Relaxed structures from a DFT study of Tl on Si's site at the triple Shockley stacking fault (5,3) on (0001) in SiC (P63mc); 4H polytype

They can include metastable forms, forms that only their symmetry keeps from distorting, and reference structures, such as a clean host or a free molecule. Many lattices were held, and may come from another functional. Learned potentials proposed many of the starting structures, and made any amorphous part.

A periodic cell with the fault and a point defect at one site (144 C, 143 Si and 1 Tl atoms, charge -1), relaxed in r2SCAN:
288
Lattice="9.2277 -5.3276 0 0 10.6552 0 -1.538 -0.8879 30.1988" pbc="T T T"
Si 4.614 -2.664 0.009
Si 7.69 -2.664 0.009
Si 0 0 0.009
Si 3.076 0 0.009
Si 6.153 0 0.009
Si 1.539 2.664 0.009
Si 4.614 2.664 0.009
Si 7.69 2.664 0.009
Si 0.001 5.327 0.009
Si 3.077 5.328 0.009
Si 6.152 5.328 0.009
Si 1.539 7.991 0.009
C 4.615 -2.664 1.899
C 7.69 -2.664 1.899
C 0 0 1.899
C 3.077 0 1.899
C 6.153 0 1.898
C 1.539 2.664 1.899
C 4.614 2.664 1.899
C 7.69 2.664 1.899
C 0.001 5.328 1.899
C 3.077 5.328 1.898
C 6.152 5.328 1.899
C 1.539 7.992 1.899
Si 6.152 -3.552 2.524
Si 1.538 -0.888 2.524
Si 4.615 -0.888 2.524
Si 7.69 -0.888 2.524
Si 0.001 1.776 2.524
Si 3.076 1.776 2.524
Si 6.152 1.776 2.524
Si 1.539 4.44 2.524
Si 4.614 4.44 2.524
Si 7.69 4.44 2.524
Si 0.001 7.104 2.524
Si 3.077 7.104 2.524
C 6.152 -3.552 4.406
C 1.537 -0.888 4.405
C 4.615 -0.888 4.405
C 7.69 -0.888 4.406
C 0 1.775 4.405
C 3.076 1.776 4.405
C 6.152 1.775 4.405
C 1.539 4.44 4.405
C 4.613 4.44 4.405
C 7.69 4.439 4.406
C 0 7.103 4.406
C 3.076 7.104 4.406
Si 7.689 -4.44 5.041
Si 3.076 -1.775 5.038
Si 6.152 -1.776 5.041
Si 1.538 0.888 5.041
Si 4.614 0.888 5.041
Si 7.69 0.888 5.041
Si 0.001 3.551 5.038
Si 3.076 3.551 5.04
Si 6.151 3.551 5.038
Si 1.538 6.216 5.041
Si 4.614 6.216 5.041
Si 0 8.879 5.041
C 7.689 -4.44 6.927
C 3.076 -1.773 6.922
C 6.152 -1.776 6.927
C 1.538 0.888 6.926
C 4.613 0.888 6.926
C 7.69 0.887 6.927
C 0.002 3.55 6.922
C 6.149 3.55 6.922
C 3.076 3.551 6.926
C 1.538 6.216 6.927
C 4.613 6.216 6.927
C -0.001 8.879 6.927
Si 6.152 -3.552 7.559
Si 1.538 -0.888 7.556
Si 4.613 -0.888 7.556
Si 7.694 -0.891 7.553
Si 0 1.776 7.556
Si 3.076 1.776 7.559
Si 6.151 1.776 7.556
Si 1.538 4.439 7.556
Si 4.613 4.439 7.556
Si 7.685 4.437 7.553
Si 0 7.103 7.559
Si 3.076 7.109 7.553
C 6.152 -3.552 9.44
C 1.537 -0.887 9.434
C 4.615 -0.886 9.434
C 7.7 -0.894 9.427
C 0.001 1.774 9.434
C 3.076 1.776 9.438
C 6.151 1.774 9.434
C 1.54 4.44 9.434
C 4.612 4.44 9.434
C 7.679 4.434 9.427
C 0 7.103 9.44
C 3.076 7.115 9.427
Si 4.614 -2.659 10.071
Si 7.694 -2.667 10.071
Si -0.013 -0.008 10.055
Si 3.076 0.001 10.074
Si 6.165 -0.008 10.055
Si 1.539 2.663 10.074
Si 4.613 2.663 10.074
Si 7.686 2.661 10.071
Si 0.005 5.325 10.071
Si 3.076 5.342 10.055
Si 6.147 5.325 10.071
Si 1.538 7.996 10.071
C -0.027 -0.016 11.917
C 6.179 -0.016 11.917
C 3.076 5.359 11.917
C 4.616 -2.655 11.954
C 7.697 -2.671 11.954
C 3.076 0.003 11.955
C 1.541 2.662 11.955
C 4.611 2.662 11.955
C 7.683 2.657 11.954
C 0.009 5.325 11.954
C 6.143 5.325 11.954
C 1.536 8 11.954
Si 7.682 -4.448 12.585
Si 3.076 -1.768 12.59
Si 6.163 -1.779 12.585
Si 1.502 0.867 12.563
Si 4.65 0.867 12.563
Si 7.698 0.879 12.585
Si 0.007 3.547 12.59
Si 6.145 3.547 12.59
Si 3.076 3.593 12.563
Si 1.542 6.226 12.585
Si 4.611 6.227 12.585
Si -0.011 8.876 12.585
C 1.314 0.758 14.38
C 4.839 0.758 14.38
C 3.076 3.811 14.38
C 7.65 -4.453 14.474
C 3.076 -1.764 14.476
C 6.183 -1.805 14.474
C 7.731 0.875 14.474
C 0.01 3.546 14.476
C 6.142 3.546 14.476
C 1.529 6.257 14.474
C 4.624 6.257 14.474
C -0.031 8.85 14.474
Si 6.152 -3.552 15.099
Si 1.501 -0.912 15.089
Si 4.652 -0.912 15.089
Si 7.703 -0.895 15.099
Si -0.039 1.755 15.089
Tl 3.076 1.776 15.104
Si 6.192 1.755 15.089
Si 7.678 4.432 15.099
Si 1.536 4.484 15.089
Si 4.617 4.484 15.089
Si 0.001 7.103 15.099
Si 3.077 7.118 15.099
C 6.153 -3.552 16.995
C 1.539 -0.886 16.994
C 4.615 -0.886 16.994
C 7.692 -0.889 16.995
C 0.002 1.775 16.994
C 6.151 1.775 16.994
C 1.54 4.439 16.994
C 4.613 4.439 16.994
C 7.689 4.439 16.995
C 0.001 7.103 16.995
C 3.077 7.105 16.995
C 3.077 1.776 17.278
Si 4.616 -2.661 17.621
Si 7.693 -2.666 17.621
Si 0.003 0.001 17.622
Si 6.151 0.001 17.623
Si 7.689 2.661 17.621
Si 0.004 5.327 17.621
Si 3.077 5.325 17.623
Si 6.15 5.327 17.621
Si 1.538 7.994 17.621
Si 3.077 -0.01 17.669
Si 1.531 2.668 17.67
Si 4.623 2.669 17.67
C 4.615 -2.667 19.523
C 7.687 -2.663 19.523
C 0.003 0.001 19.527
C 6.15 0.001 19.527
C 7.694 2.664 19.523
C -0.002 5.33 19.523
C 3.077 5.324 19.527
C 6.155 5.33 19.523
C 1.538 7.988 19.523
C 3.076 -0.028 19.563
C 1.514 2.677 19.563
C 4.639 2.678 19.564
Si 6.152 -3.552 20.141
Si 7.689 -0.887 20.142
Si 3.076 1.776 20.137
Si 7.692 4.44 20.142
Si 0.001 7.103 20.141
Si 3.076 7.102 20.142
Si 1.537 -0.896 20.156
Si 4.616 -0.896 20.156
Si -0.007 1.778 20.156
Si 6.16 1.778 20.156
Si 1.533 4.445 20.156
Si 4.62 4.445 20.156
C 6.152 -3.552 22.037
C 1.533 -0.891 22.046
C 4.619 -0.891 22.046
C 7.691 -0.889 22.037
C -0.005 1.772 22.046
C 3.076 1.775 22.038
C 6.157 1.772 22.046
C 1.538 4.445 22.046
C 4.614 4.445 22.046
C 7.688 4.438 22.037
C 0 7.103 22.037
C 3.076 7.105 22.037
Si 7.687 -4.442 22.661
Si 3.076 -1.776 22.66
Si 6.154 -1.778 22.661
Si 1.538 0.887 22.659
Si 4.614 0.887 22.659
Si 7.692 0.886 22.661
Si 0 3.551 22.66
Si 3.076 3.552 22.659
Si 6.151 3.551 22.66
Si 1.538 6.218 22.661
Si 4.613 6.218 22.661
Si -0.003 8.878 22.661
C 7.688 -4.441 24.551
C 3.076 -1.776 24.551
C 6.154 -1.777 24.551
C 1.538 0.887 24.551
C 4.614 0.887 24.551
C 7.691 0.886 24.551
C 0 3.551 24.551
C 3.076 3.552 24.551
C 6.152 3.551 24.551
C 1.538 6.217 24.551
C 4.614 6.217 24.551
C -0.002 8.878 24.551
Si 4.614 -2.663 25.177
Si 7.69 -2.665 25.177
Si -0.001 -0.001 25.176
Si 3.076 0 25.176
Si 6.153 -0.001 25.176
Si 1.538 2.663 25.176
Si 4.614 2.663 25.176
Si 7.689 2.663 25.177
Si 0.001 5.327 25.177
Si 3.076 5.328 25.176
Si 6.151 5.327 25.177
Si 1.538 7.992 25.177
C 4.614 -2.663 27.071
C 7.69 -2.664 27.071
C 0 0 27.07
C 3.076 0 27.07
C 6.152 0 27.07
C 1.538 2.664 27.07
C 4.614 2.664 27.07
C 7.69 2.663 27.071
C 0.001 5.327 27.071
C 3.076 5.328 27.07
C 6.152 5.327 27.071
C 1.538 7.992 27.071
Si 7.69 -4.44 27.692
Si 3.076 -1.776 27.692
Si 6.152 -1.776 27.692
Si 1.538 0.888 27.691
Si 4.614 0.888 27.691
Si 7.69 0.888 27.692
Si 0.001 3.551 27.692
Si 3.076 3.552 27.691
Si 6.152 3.551 27.692
Si 1.538 6.216 27.692
Si 4.614 6.216 27.692
Si 0 8.879 27.692
C 7.69 -4.44 29.577
C 3.077 -1.776 29.577
C 6.153 -1.776 29.577
C 1.539 0.888 29.577
C 4.615 0.888 29.577
C 7.69 0.888 29.577
C 0.001 3.552 29.577
C 3.077 3.552 29.577
C 6.152 3.552 29.577
C 1.539 6.216 29.577
C 4.614 6.216 29.577
C 0.001 8.879 29.577

A periodic cell with the fault and a point defect at one site (144 C, 143 Si and 1 Tl atoms, charge -1), relaxed in r2SCAN:
288
Lattice="9.2277 -5.3276 0 0 10.6552 0 -1.538 -0.8879 30.1988" pbc="T T T"
Si 4.614 -2.665 0.011
Si 7.69 -2.664 0.011
Si 0 -0.001 0.011
Si 3.076 -0.001 0.011
Si 6.152 -0.001 0.012
Si 1.538 2.663 0.011
Si 4.614 2.663 0.011
Si 7.69 2.663 0.012
Si 0 5.327 0.012
Si 3.076 5.327 0.012
Si 6.152 5.327 0.011
Si 1.538 7.991 0.011
C 4.615 -2.664 1.903
C 7.69 -2.664 1.903
C 0.001 -0.001 1.903
C 3.077 -0.001 1.903
C 6.153 -0.001 1.903
C 1.539 2.663 1.903
C 4.615 2.663 1.903
C 7.69 2.663 1.903
C 0.001 5.327 1.903
C 3.077 5.327 1.903
C 6.153 5.327 1.903
C 1.539 7.991 1.903
Si 6.153 -3.552 2.526
Si 1.539 -0.889 2.526
Si 4.615 -0.889 2.526
Si 7.691 -0.889 2.526
Si 0.001 1.775 2.526
Si 3.077 1.775 2.526
Si 6.153 1.775 2.527
Si 1.539 4.439 2.526
Si 4.615 4.439 2.526
Si 7.69 4.439 2.526
Si 0.001 7.103 2.526
Si 3.077 7.103 2.526
C 6.153 -3.553 4.409
C 1.539 -0.889 4.409
C 4.615 -0.889 4.41
C 7.691 -0.889 4.41
C 0.001 1.775 4.409
C 3.077 1.775 4.409
C 6.153 1.775 4.41
C 1.539 4.439 4.41
C 4.615 4.438 4.41
C 7.69 4.438 4.409
C 0.001 7.102 4.41
C 3.077 7.103 4.41
Si 7.691 -4.441 5.042
Si 3.077 -1.777 5.043
Si 6.153 -1.777 5.042
Si 1.538 0.887 5.041
Si 4.615 0.887 5.042
Si 7.691 0.887 5.042
Si 0.001 3.551 5.043
Si 3.077 3.551 5.042
Si 6.153 3.551 5.043
Si 1.539 6.215 5.042
Si 4.615 6.214 5.042
Si 0.001 8.879 5.042
C 7.691 -4.441 6.928
C 3.077 -1.777 6.931
C 6.153 -1.777 6.93
C 1.538 0.886 6.928
C 4.614 0.886 6.93
C 7.69 0.887 6.93
C 0.001 3.551 6.931
C 3.076 3.55 6.93
C 6.152 3.55 6.931
C 1.539 6.214 6.93
C 4.615 6.214 6.929
C 0 8.879 6.928
Si 6.154 -3.554 7.556
Si 1.538 -0.889 7.558
Si 4.615 -0.889 7.559
Si 7.69 -0.889 7.559
Si 0.001 1.774 7.558
Si 3.075 1.774 7.556
Si 6.152 1.774 7.559
Si 1.539 4.439 7.559
Si 4.614 4.438 7.558
Si 7.691 4.439 7.558
Si 0.001 7.104 7.556
Si 3.077 7.102 7.559
C 6.155 -3.554 9.434
C 1.538 -0.889 9.438
C 4.615 -0.89 9.439
C 7.691 -0.888 9.439
C 0.001 1.774 9.438
C 3.074 1.773 9.434
C 6.152 1.774 9.439
C 1.539 4.439 9.439
C 4.614 4.438 9.439
C 7.691 4.439 9.438
C 0.001 7.105 9.434
C 3.077 7.102 9.439
Si 4.619 -2.668 10.067
Si 7.691 -2.665 10.07
Si 0.001 -0.001 10.072
Si 3.076 -0.001 10.07
Si 6.153 -0.001 10.073
Si 1.539 2.662 10.07
Si 4.61 2.66 10.067
Si 7.691 2.663 10.07
Si 0.001 5.332 10.067
Si 3.077 5.327 10.073
Si 6.153 5.327 10.07
Si 1.538 7.991 10.07
C 4.625 -2.67 11.941
C 7.693 -2.664 11.948
C 3.076 -0.003 11.948
C 1.537 2.663 11.948
C 4.605 2.657 11.941
C 7.69 2.665 11.948
C 0.001 5.339 11.941
C 6.154 5.325 11.948
C 1.54 7.993 11.948
C 0.001 -0.001 11.952
C 6.153 -0.001 11.955
C 3.077 5.327 11.955
Si 7.692 -4.441 12.588
Si 3.09 -1.784 12.569
Si 6.157 -1.779 12.586
Si 1.538 0.887 12.588
Si 4.611 0.884 12.585
Si 7.691 0.892 12.585
Si 3.072 3.549 12.586
Si 6.14 3.544 12.569
Si 0.001 3.566 12.569
Si 1.539 6.22 12.586
Si 4.619 6.212 12.585
Si 0.001 8.88 12.588
C 3.104 -1.792 14.43
C 6.126 3.536 14.43
C 0.001 3.583 14.43
C 7.693 -4.442 14.468
C 6.162 -1.779 14.468
C 1.536 0.886 14.469
C 4.608 0.881 14.468
C 7.689 0.897 14.468
C 3.068 3.549 14.468
C 1.542 6.224 14.468
C 4.622 6.209 14.468
C 0.001 8.882 14.468
Si 6.161 -3.557 15.105
Si 1.574 -0.909 15.077
Si 4.623 -0.897 15.098
Si 7.694 -0.877 15.098
Si 0.001 1.816 15.077
Si 3.069 1.771 15.104
Si 6.142 1.773 15.098
Si 4.607 4.431 15.098
Si 7.656 4.419 15.077
Si 1.536 4.45 15.098
Si 0.001 7.112 15.105
Si 3.088 7.1 15.098
C 1.763 -1.018 16.892
C 0 2.035 16.892
C 7.466 4.31 16.891
C 6.165 -3.559 16.991
C 4.657 -0.902 16.986
C 7.682 -0.845 16.986
C 6.12 1.746 16.986
C 3.064 1.768 16.99
C 4.573 4.426 16.986
C 1.548 4.482 16.986
C 0.001 7.117 16.991
C 3.11 7.074 16.986
Si 4.629 -2.672 17.615
Si 7.693 -2.618 17.607
Tl 0.001 0 17.624
Si 3.115 -0.026 17.606
Si 6.153 0 17.616
Si 7.649 2.642 17.606
Si 1.536 2.709 17.606
Si 4.6 2.655 17.615
Si 0.001 5.344 17.616
Si 3.077 5.327 17.616
Si 6.114 5.302 17.606
Si 1.58 7.97 17.607
C 4.618 -2.666 19.516
C 7.696 -2.662 19.516
C 3.075 -0.007 19.515
C 6.152 0 19.519
C 1.532 2.665 19.515
C 4.611 2.661 19.516
C 7.686 2.668 19.515
C 0.001 5.331 19.517
C 3.076 5.327 19.519
C 6.154 5.321 19.515
C 1.543 7.995 19.515
C 0 -0.001 19.797
Si 6.159 -3.556 20.131
Si 4.613 -0.89 20.138
Si 7.692 -0.888 20.138
Si 3.069 1.771 20.131
Si 6.151 1.777 20.138
Si 1.536 4.439 20.138
Si 4.615 4.437 20.138
Si 0 7.111 20.131
Si 3.078 7.105 20.138
Si 1.546 -0.893 20.192
Si 0 1.785 20.192
Si 7.682 4.434 20.192
C 6.155 -3.555 22.031
C 4.616 -0.892 22.036
C 7.691 -0.885 22.036
C 3.072 1.773 22.031
C 6.147 1.774 22.036
C 1.536 4.443 22.036
C 4.611 4.435 22.036
C -0.001 7.107 22.031
C 3.08 7.102 22.036
C 1.56 -0.902 22.079
C -0.001 1.801 22.079
C 7.667 4.426 22.079
Si 7.689 -4.44 22.668
Si 3.087 -1.783 22.675
Si 6.155 -1.778 22.653
Si 1.538 0.887 22.668
Si 4.61 0.885 22.653
Si 7.688 0.891 22.653
Si 3.072 3.55 22.653
Si 6.14 3.545 22.675
Si 0 3.564 22.675
Si 1.538 6.219 22.653
Si 4.616 6.212 22.653
Si 0 8.878 22.668
C 6.153 -1.777 24.549
C 4.611 0.886 24.549
C 7.689 0.89 24.549
C 3.073 3.55 24.549
C 1.538 6.217 24.549
C 4.615 6.213 24.549
C 7.688 -4.439 24.56
C 3.084 -1.782 24.563
C 1.539 0.888 24.559
C 6.142 3.546 24.564
C -0.001 3.561 24.564
C -0.001 8.877 24.56
Si 4.619 -2.668 25.181
Si 7.69 -2.662 25.18
Si -0.001 0 25.18
Si 3.077 -0.003 25.18
Si 6.151 -0.001 25.174
Si 1.536 2.665 25.18
Si 4.608 2.66 25.181
Si 7.687 2.663 25.18
Si 0 5.333 25.181
Si 3.075 5.327 25.174
Si 6.15 5.325 25.18
Si 1.54 7.991 25.18
C 4.617 -2.666 27.076
C 7.69 -2.663 27.075
C 0 -0.001 27.076
C 3.076 -0.001 27.075
C 6.151 -0.001 27.072
C 1.537 2.664 27.075
C 4.611 2.661 27.076
C 7.689 2.663 27.075
C 0 5.331 27.076
C 3.076 5.327 27.072
C 6.151 5.326 27.075
C 1.539 7.991 27.075
Si 7.689 -4.44 27.694
Si 3.077 -1.777 27.693
Si 6.152 -1.776 27.694
Si 1.538 0.887 27.694
Si 4.613 0.886 27.694
Si 7.689 0.888 27.694
Si 0 3.553 27.693
Si 3.075 3.551 27.694
Si 6.15 3.55 27.693
Si 1.538 6.216 27.694
Si 4.614 6.214 27.694
Si 0 8.879 27.694
C 7.69 -4.44 29.581
C 3.077 -1.777 29.581
C 6.152 -1.776 29.582
C 1.538 0.887 29.581
C 4.614 0.887 29.582
C 7.689 0.887 29.582
C 0 3.552 29.581
C 3.076 3.551 29.582
C 6.152 3.551 29.581
C 1.539 6.215 29.582
C 4.614 6.214 29.582
C 0 8.878 29.581

A periodic cell with the fault and a point defect at one site (144 C, 143 Si and 1 Tl atoms, charge -1), relaxed in r2SCAN:
288
Lattice="9.2277 -5.3276 0 0 10.6552 0 -1.538 -0.8879 30.1988" pbc="T T T"
Si 4.615 -2.664 0.007
Si 7.691 -2.664 0.007
Si 0.001 0 0.007
Si 3.077 0 0.007
Si 6.152 0 0.006
Si 1.539 2.664 0.007
Si 4.614 2.664 0.007
Si 7.69 2.664 0.007
Si 0.001 5.328 0.007
Si 3.076 5.328 0.007
Si 6.152 5.327 0.007
Si 1.539 7.992 0.007
C 4.615 -2.664 1.894
C 7.69 -2.664 1.895
C 0 0 1.895
C 3.077 0 1.895
C 6.152 0 1.894
C 1.539 2.664 1.895
C 4.614 2.664 1.895
C 7.69 2.664 1.894
C 0.001 5.328 1.894
C 3.076 5.328 1.894
C 6.152 5.327 1.894
C 1.538 7.992 1.895
Si 6.152 -3.553 2.521
Si 1.538 -0.888 2.523
Si 4.615 -0.888 2.522
Si 7.691 -0.887 2.521
Si 0.001 1.776 2.523
Si 3.076 1.776 2.523
Si 6.152 1.775 2.521
Si 1.538 4.44 2.522
Si 4.614 4.44 2.521
Si 7.69 4.439 2.522
Si 0 7.104 2.521
Si 3.077 7.104 2.521
C 6.152 -3.554 4.4
C 1.538 -0.888 4.402
C 4.615 -0.889 4.402
C 7.691 -0.887 4.399
C 0 1.775 4.402
C 3.075 1.775 4.402
C 6.151 1.774 4.399
C 1.538 4.441 4.402
C 4.612 4.44 4.399
C 7.688 4.438 4.402
C -0.002 7.104 4.4
C 3.077 7.104 4.4
Si 7.689 -4.44 5.038
Si 3.076 -1.776 5.038
Si 6.156 -1.779 5.034
Si 1.537 0.887 5.041
Si 4.613 0.887 5.038
Si 7.689 0.888 5.039
Si 6.147 3.549 5.034
Si 0 3.551 5.038
Si 3.075 3.551 5.038
Si 1.538 6.22 5.034
Si 4.613 6.215 5.039
Si -0.001 8.879 5.038
C 7.689 -4.443 6.921
C 3.077 -1.775 6.922
C 6.161 -1.783 6.914
C 1.537 0.887 6.925
C 4.612 0.885 6.921
C 7.689 0.887 6.926
C 6.14 3.545 6.914
C 0.001 3.552 6.922
C 3.072 3.552 6.922
C 1.537 6.227 6.914
C 4.613 6.215 6.926
C -0.003 8.88 6.921
Si 4.626 -0.896 7.541
Si 7.675 4.431 7.541
Si 1.537 4.454 7.541
Si 6.155 -3.555 7.557
Si 1.537 -0.888 7.56
Si 7.693 -0.891 7.557
Si 0 1.775 7.56
Si 3.074 1.775 7.56
Si 6.147 1.772 7.557
Si 4.608 4.437 7.557
Si -0.001 7.108 7.557
Si 3.075 7.108 7.557
C 6.157 -3.559 9.438
C 1.537 -0.886 9.439
C 4.64 -0.905 9.402
C 7.698 -0.891 9.438
C 0.001 1.774 9.439
C 3.072 1.774 9.439
C 6.144 1.768 9.438
C 4.604 4.436 9.438
C 7.661 4.423 9.402
C 1.537 4.47 9.402
C -0.004 7.112 9.438
C 3.077 7.112 9.438
Si -0.037 -0.021 10.049
Si 3.111 -0.022 10.049
Si 1.537 2.704 10.049
Si 4.624 -2.667 10.07
Si 7.696 -2.668 10.075
Si 6.159 -0.009 10.07
Si 4.606 2.659 10.075
Si 7.678 2.66 10.07
Si 0.002 5.338 10.07
Si 3.072 5.338 10.07
Si 6.143 5.319 10.07
Si 1.537 7.999 10.075
C -0.225 -0.13 11.865
C 3.299 -0.13 11.865
C 1.537 2.921 11.865
C 4.644 -2.693 11.959
C 7.699 -2.67 11.96
C 6.191 -0.013 11.959
C 7.658 2.634 11.959
C 4.603 2.658 11.96
C 6.11 5.315 11.959
C -0.01 5.368 11.959
C 3.084 5.368 11.959
C 1.537 8.002 11.96
Si 7.65 -4.46 12.574
Si 3.112 -1.8 12.574
Si 6.164 -1.784 12.584
Tl 1.537 0.887 12.595
Si 4.652 0.868 12.574
Si 7.689 0.887 12.585
Si 6.138 3.544 12.584
Si -0.003 3.595 12.574
Si 3.077 3.595 12.574
Si 1.537 6.229 12.584
Si 4.613 6.215 12.585
Si -0.038 8.855 12.574
C 7.691 -4.44 14.48
C 3.075 -1.775 14.48
C 6.152 -1.777 14.48
C 4.612 0.887 14.48
C 7.689 0.888 14.483
C 0 3.55 14.48
C 3.075 3.55 14.48
C 6.151 3.551 14.48
C 1.538 6.216 14.48
C 4.613 6.215 14.483
C 0 8.88 14.48
C 1.538 0.887 14.766
Si 6.154 -3.553 15.103
Si 4.612 -0.887 15.101
Si 7.691 -0.89 15.103
Si 6.149 1.775 15.103
Si 1.537 4.437 15.101
Si 4.612 4.438 15.103
Si 7.691 4.44 15.101
Si 0 7.105 15.103
Si 3.075 7.105 15.103
Si 1.537 -0.897 15.152
Si -0.008 1.78 15.152
Si 3.083 1.78 15.152
C 6.15 -3.549 17
C 1.538 -0.914 17.042
C 4.613 -0.887 16.999
C 7.686 -0.888 17
C -0.022 1.789 17.042
C 3.099 1.789 17.042
C 6.154 1.779 17
C 1.538 4.438 16.999
C 4.617 4.44 17
C 7.691 4.44 16.999
C 0.002 7.1 17
C 3.075 7.1 17
Si 4.611 -2.664 17.624
Si 7.679 -2.658 17.645
Si 0 0 17.636
Si 3.076 0 17.636
Si 6.151 0.002 17.624
Si 1.538 2.664 17.636
Si 4.625 2.67 17.645
Si 7.693 2.664 17.624
Si -0.002 5.325 17.624
Si 3.077 5.325 17.624
Si 6.153 5.33 17.624
Si 1.538 7.979 17.645
C 4.612 -2.664 19.524
C 7.682 -2.659 19.538
C -0.001 -0.001 19.533
C 3.077 -0.001 19.533
C 6.151 0.002 19.524
C 1.538 2.665 19.533
C 4.623 2.669 19.538
C 7.692 2.664 19.524
C -0.001 5.325 19.524
C 3.077 5.326 19.524
C 6.153 5.33 19.524
C 1.538 7.982 19.538
Si 6.148 -3.551 20.148
Si 1.538 -0.891 20.146
Si 4.614 -0.888 20.145
Si 7.687 -0.886 20.148
Si -0.003 1.777 20.146
Si 3.079 1.777 20.146
Si 6.156 1.777 20.148
Si 1.538 4.44 20.145
Si 4.617 4.442 20.148
Si 7.69 4.439 20.145
Si -0.001 7.1 20.148
Si 3.077 7.1 20.148
C 6.15 -3.553 22.038
C 1.538 -0.889 22.037
C 4.615 -0.889 22.036
C 7.69 -0.886 22.038
C -0.001 1.776 22.037
C 3.077 1.776 22.037
C 6.154 1.775 22.038
C 1.538 4.44 22.036
C 4.614 4.441 22.038
C 7.689 4.439 22.036
C -0.001 7.102 22.038
C 3.077 7.102 22.038
Si 7.689 -4.44 22.658
Si 3.076 -1.777 22.658
Si 6.152 -1.776 22.658
Si 1.538 0.888 22.657
Si 4.615 0.887 22.658
Si 7.69 0.888 22.661
Si 0 3.552 22.658
Si 3.076 3.552 22.658
Si 6.152 3.551 22.658
Si 1.538 6.215 22.658
Si 4.614 6.215 22.661
Si 0 8.879 22.658
C 7.69 -4.44 24.546
C 3.077 -1.776 24.546
C 6.152 -1.776 24.547
C 1.538 0.888 24.546
C 4.615 0.888 24.546
C 7.69 0.888 24.548
C 0.001 3.552 24.546
C 3.076 3.552 24.546
C 6.152 3.552 24.547
C 1.539 6.215 24.547
C 4.614 6.215 24.548
C 0 8.879 24.546
Si 4.615 -2.664 25.175
Si 7.691 -2.664 25.174
Si 0.001 0 25.174
Si 3.076 0 25.174
Si 6.152 0 25.175
Si 1.539 2.664 25.174
Si 4.614 2.664 25.174
Si 7.69 2.664 25.175
Si 0.001 5.328 25.175
Si 3.076 5.327 25.175
Si 6.153 5.328 25.175
Si 1.539 7.991 25.174
C 4.615 -2.664 27.067
C 7.691 -2.664 27.066
C 0.001 0 27.066
C 3.077 0 27.066
C 6.153 0 27.067
C 1.539 2.664 27.066
C 4.615 2.664 27.066
C 7.691 2.664 27.067
C 0.001 5.328 27.067
C 3.077 5.327 27.067
C 6.153 5.328 27.067
C 1.539 7.992 27.066
Si 7.691 -4.44 27.69
Si 3.077 -1.776 27.689
Si 6.153 -1.776 27.69
Si 1.539 0.888 27.689
Si 4.614 0.888 27.69
Si 7.691 0.888 27.69
Si 0.001 3.552 27.69
Si 3.077 3.552 27.69
Si 6.153 3.552 27.69
Si 1.539 6.216 27.69
Si 4.615 6.216 27.69
Si 0.001 8.88 27.69
C 7.691 -4.44 29.573
C 3.076 -1.776 29.573
C 6.153 -1.776 29.573
C 1.538 0.888 29.573
C 4.614 0.888 29.573
C 7.69 0.888 29.573
C 0.001 3.552 29.573
C 3.076 3.552 29.573
C 6.153 3.552 29.573
C 1.539 6.216 29.573
C 4.615 6.215 29.573
C 0.001 8.88 29.573
